Relaxed surfaces of Ba2ZnUO6 (Fm-3m)

Miller indices refer to the conventional cell with roughly a = 8.4 Å. A slab's termination, or an adsorbate's site, needn't be the most stable one. Unless it was free, the lattice is the bulk crystal's, which may come from another functional.

A (111) slab (12 Ba, 36 O, 6 U and 6 Zn atoms), relaxed in r2SCAN with the first 22 atoms held:
60
Lattice="5.9386 0 0 0 10.286 0 0 0 30.3466" pbc="T T F"
Zn 0 3.429 12.749
Zn 2.969 8.572 12.749
O 0 1.698 13.972
Ba 2.969 1.714 13.961
O 1.499 4.294 13.972
O 4.44 4.294 13.972
O 2.969 6.841 13.972
Ba 0 6.857 13.961
O 1.471 9.437 13.972
O 4.468 9.437 13.972
U 0 0 15.173
U 2.969 5.143 15.173
O 1.471 0.849 16.374
O 4.468 0.849 16.374
Ba 0 3.429 16.386
O 2.969 3.445 16.374
O 1.499 5.992 16.374
O 4.44 5.992 16.374
O 0 8.588 16.374
Ba 2.969 8.572 16.386
Zn 2.969 1.714 17.598
Zn 0 6.857 17.598
Zn 5.783 0.041 8.517
O 4.014 0.503 8.777
O 0.282 8.594 8.988
O 1.101 1.257 9.123
Ba 2.947 8.331 9.149
O 3.129 3.342 9.245
Ba 5.89 3.635 9.245
O 1.403 5.918 9.346
O 4.469 6.127 9.274
U 2.913 1.685 10.207
U 0.002 6.898 10.347
O 2.794 0.017 11.368
O 4.562 2.336 11.403
Ba 2.957 5.099 11.508
O 4.499 7.903 11.484
O 1.613 2.636 11.577
O 5.81 5.152 11.601
O 1.494 7.685 11.562
Ba 0.015 0.041 11.679
O 0.128 5.134 18.745
Ba 5.924 10.245 18.667
O 4.445 2.601 18.785
Ba 2.981 5.187 18.839
O 4.325 7.65 18.77
O 1.44 2.383 18.862
O 1.377 7.95 18.944
O 3.145 10.269 18.978
U 5.937 3.388 20
U 3.025 8.601 20.14
O 4.535 4.368 21
O 1.47 4.159 21.073
Ba 0.049 6.651 21.102
O 2.81 6.944 21.102
Ba 2.992 1.955 21.198
O 4.837 9.029 21.224
O 5.657 1.692 21.358
O 1.925 9.783 21.57
Zn 0.156 10.245 21.829

A (111) slab (6 Ba, 18 O, 3 U and 3 Zn atoms), relaxed in r2SCAN with the first 10 atoms held:
30
Lattice="5.9386 0 0 -2.9693 5.143 0 0 0 29.1344" pbc="T T F"
Ba 0 3.429 12.749
O 1.499 0.865 12.76
O 4.44 0.865 12.76
O 2.969 3.413 12.76
U 2.969 1.714 13.961
Ba 0 0 15.173
O 2.969 0.016 15.162
O 1.499 2.563 15.162
O 4.44 2.563 15.162
Zn 0 3.429 16.386
Ba 0 0 7.949
O -1.465 2.583 8.04
O 1.465 2.583 8.04
O 0 5.121 8.04
U 0 3.429 9.095
Ba 2.969 1.714 10.164
O 0 1.716 10.356
O -1.484 4.285 10.356
O 1.484 4.285 10.356
Zn 0 0 11.441
Ba 2.969 1.714 17.372
O 0 1.727 17.738
O -1.473 4.279 17.738
O 1.473 4.279 17.738
U 0 0 18.923
Ba 0 3.429 19.874
O 1.444 0.833 20.219
O 4.495 0.833 20.219
O 2.969 3.476 20.219
Zn 2.969 1.714 20.694

A (110) slab (8 Ba, 24 O, 4 U and 4 Zn atoms), relaxed in r2SCAN:
40
Lattice="5.9386 0 0 0 8.3985 0 0 0 27.6494" pbc="T T F"
O 1.417 0 8.099
O 4.522 0 8.099
U 2.969 0 9.246
Ba 0 1.937 9.408
O 2.969 2.267 9.366
O 2.969 6.131 9.366
Ba 0 6.461 9.408
Zn 2.969 4.199 9.62
O 1.527 0 10.817
O 4.411 0 10.817
O 1.411 4.199 10.854
O 4.528 4.199 10.854
Zn 0 0 12.349
Ba 2.969 2.038 12.298
O 0 2.107 12.322
O 0 6.292 12.322
Ba 2.969 6.361 12.298
U 0 4.199 12.355
O 1.499 0 13.834
O 4.44 0 13.834
O 1.471 4.199 13.816
O 4.468 4.199 13.816
U 2.969 0 15.294
O 2.969 2.092 15.327
Zn 2.969 4.199 15.3
O 2.969 6.306 15.327
Ba 0 2.162 15.352
Ba 0 6.237 15.352
O 1.559 0 16.796
O 4.38 0 16.796
O 1.442 4.199 16.833
O 4.496 4.199 16.833
Zn 0 0 18.03
Ba 2.969 2.262 18.241
Ba 2.969 6.137 18.241
O 0 1.932 18.284
O 0 6.467 18.284
U 0 4.199 18.403
O 1.553 4.199 19.55
O 4.386 4.199 19.55

A (100) slab (6 Ba, 18 O, 3 U and 3 Zn atoms), relaxed in r2SCAN:
30
Lattice="5.9386 0 0 0 5.9386 0 0 0 28.3977" pbc="T T F"
O 0 0 7.947
Ba 2.969 0 8.212
U 0 0 9.894
O 1.576 1.447 9.957
O 4.363 1.447 9.957
O 1.576 4.491 9.957
O 4.363 4.491 9.957
Zn 2.969 2.969 10.153
O 0 0 11.95
Ba 0 2.969 11.977
Ba 2.969 0 12.093
O 2.969 2.969 12.143
Zn 0 0 14.199
O 1.491 1.491 14.199
O 4.448 1.491 14.199
U 2.969 2.969 14.199
O 1.491 4.447 14.199
O 4.448 4.447 14.199
Ba 2.969 0 16.304
O 2.969 2.969 16.254
O 0 0 16.447
Ba 0 2.969 16.421
Zn 2.969 2.969 18.245
O 1.576 1.447 18.441
O 4.363 1.447 18.441
O 1.576 4.491 18.441
O 4.363 4.491 18.441
U 0 0 18.504
Ba 2.969 0 20.186
O 0 0 20.451

A (331) slab (12 Ba, 36 O, 6 U and 6 Zn atoms), relaxed in r2SCAN with the first 21 atoms held:
60
Lattice="5.9386 0 0 2.9693 12.943 0 0 0 28.2967" pbc="T T F"
Zn 0 0 12.222
O 1.471 4.425 12.69
O 4.468 4.425 12.69
O 2.969 10.88 12.708
Ba 5.939 10.899 12.703
U 2.969 8.856 13.185
O 1.499 0.344 13.68
O 4.44 0.344 13.68
O 2.969 6.831 13.662
Ba 5.939 6.812 13.667
Zn 2.969 4.768 14.148
O 2.969 2.706 14.635
Ba 5.939 2.725 14.63
O 4.44 9.193 14.616
O 7.437 9.193 14.616
U 2.969 0.681 15.112
O 1.471 5.112 15.607
O 4.468 5.112 15.607
Ba 2.969 11.581 15.593
O 5.939 11.6 15.589
Zn 5.939 9.537 16.075
O 4.327 11.915 8.14
O 7.55 11.915 8.14
Ba 5.939 1.212 8.861
O 2.969 1.15 9.021
U 5.939 12.088 9.249
O 5.939 9.905 9.761
Ba 2.969 10.357 9.775
O 1.463 3.764 9.956
O 4.476 3.764 9.956
Zn 5.939 8.178 10.514
Ba 2.969 5.865 10.805
O 5.939 6.289 10.786
O 4.493 12.403 10.835
O 7.385 12.403 10.835
U 5.939 4.091 11.217
Ba 2.969 1.942 11.506
O 5.939 1.992 11.736
O 4.408 8.489 11.79
O 7.47 8.489 11.79
Ba 2.969 7.633 16.397
O 1.573 1.07 16.618
O 4.365 1.07 16.618
O 5.939 7.443 16.743
U 5.939 5.379 17.095
Ba 2.969 3.477 17.3
O 5.939 3.287 17.494
O 4.416 9.941 17.56
O 7.461 9.941 17.56
Zn 5.939 1.32 17.741
O 1.493 5.6 18.545
O 4.446 5.6 18.545
Ba 5.939 12.162 18.465
O 2.969 12.506 18.503
U 2.969 10.363 19.066
Zn 2.969 6.4 19.344
Ba 5.939 8.438 19.415
O 2.969 8.201 19.566
O 4.525 10.61 20.198
O 7.352 10.61 20.198
